Relaxed crystal structures

Y2Zn16In (R3m), relaxed in r2SCAN:
{"group": "R3m", "cell": {"a": 8.976, "c": 13.026}, "sites": [["Y", "3a", 0, 0, 0], ["Y", "3a", 0, 0, 0.3232], ["Zn", "3a", 0, 0, 0.5538], ["Zn", "9b", 0.1609, 0.8391, 0.4926], ["Zn", "9b", 0.1626, 0.8374, 0.1479], ["Zn", "9b", 0.1747, 0.8253, 0.8388], ["Zn", "18c", 0.0004, 0.3031, 0.6591], ["In", "3a", 0, 0, 0.7588]]}

YZr3B8 (P6/mmm), relaxed in r2SCAN:
{"group": "P6/mmm", "cell": {"a": 3.193, "c": 14.543}, "sites": [["Y", "1a", 0, 0, 0], ["Zr", "2e", 0, 0, 0.257], ["Zr", "1b", 0, 0, 0.5], ["B", "4h", "1/3", "2/3", 0.1359], ["B", "4h", "1/3", "2/3", 0.3784]]}

YSc3B8 (P6/mmm), relaxed in r2SCAN:
{"group": "P6/mmm", "cell": {"a": 3.177, "c": 14.475}, "sites": [["Y", "1a", 0, 0, 0], ["Sc", "2e", 0, 0, 0.2565], ["Sc", "1b", 0, 0, 0.5], ["B", "4h", "1/3", "2/3", 0.1368], ["B", "4h", "1/3", "2/3", 0.3787]]}

YTi3B8 (P6/mmm), relaxed in r2SCAN:
{"group": "P6/mmm", "cell": {"a": 3.075, "c": 13.64}, "sites": [["Y", "1a", 0, 0, 0], ["Ti", "2e", 0, 0, 0.2652], ["Ti", "1b", 0, 0, 0.5], ["B", "4h", "1/3", "2/3", 0.1487], ["B", "4h", "1/3", "2/3", 0.3825]]}

YScTi2B8 (P6/mmm), relaxed in r2SCAN:
{"group": "P6/mmm", "cell": {"a": 3.101, "c": 13.976}, "sites": [["Y", "1a", 0, 0, 0], ["Ti", "2e", 0, 0, 0.2576], ["Sc", "1b", 0, 0, 0.5], ["B", "4h", "1/3", "2/3", 0.1448], ["B", "4h", "1/3", "2/3", 0.3722]]}

YSc2Ti3B12 (P6/mmm), relaxed in r2SCAN:
{"group": "P6/mmm", "cell": {"a": 3.091, "c": 20.764}, "sites": [["Y", "1a", 0, 0, 0], ["Ti", "2e", 0, 0, 0.1736], ["Sc", "2e", 0, 0, 0.3369], ["Ti", "1b", 0, 0, 0.5], ["B", "4h", "1/3", "2/3", 0.0975], ["B", "4h", "1/3", "2/3", 0.2508], ["B", "4h", "1/3", "2/3", 0.423]]}

YSc3V2B12 (P6/mmm), relaxed in r2SCAN:
{"group": "P6/mmm", "cell": {"a": 3.086, "c": 20.698}, "sites": [["Y", "1a", 0, 0, 0], ["Sc", "2e", 0, 0, 0.1821], ["V", "2e", 0, 0, 0.341], ["Sc", "1b", 0, 0, 0.5], ["B", "4h", "1/3", "2/3", 0.097], ["B", "4h", "1/3", "2/3", 0.2679], ["B", "4h", "1/3", "2/3", 0.4143]]}

YSc2Ti3B12 (P6/mmm), relaxed in r2SCAN:
{"group": "P6/mmm", "cell": {"a": 5.362, "c": 6.927}, "sites": [["Y", "1a", 0, 0, 0], ["Sc", "2c", "1/3", "2/3", 0], ["Ti", "1b", 0, 0, 0.5], ["Ti", "2d", "1/3", "2/3", 0.5], ["B", "12n", 0.3353, 0, 0.2705]]}

YSc2Ti3B12 (P6mm), relaxed in r2SCAN:
{"group": "P6mm", "cell": {"a": 3.093, "c": 20.735}, "sites": [["Y", "1a", 0, 0, 0.0002], ["Ti", "1a", 0, 0, 0.1738], ["Sc", "1a", 0, 0, 0.3376], ["Sc", "1a", 0, 0, 0.5081], ["Ti", "1a", 0, 0, 0.6721], ["Ti", "1a", 0, 0, 0.8257], ["B", "2b", "1/3", "2/3", 0.0976], ["B", "2b", "1/3", "2/3", 0.2512], ["B", "2b", "1/3", "2/3", 0.4229], ["B", "2b", "1/3", "2/3", 0.5946], ["B", "2b", "1/3", "2/3", 0.7489], ["B", "2b", "1/3", "2/3", 0.9024]]}
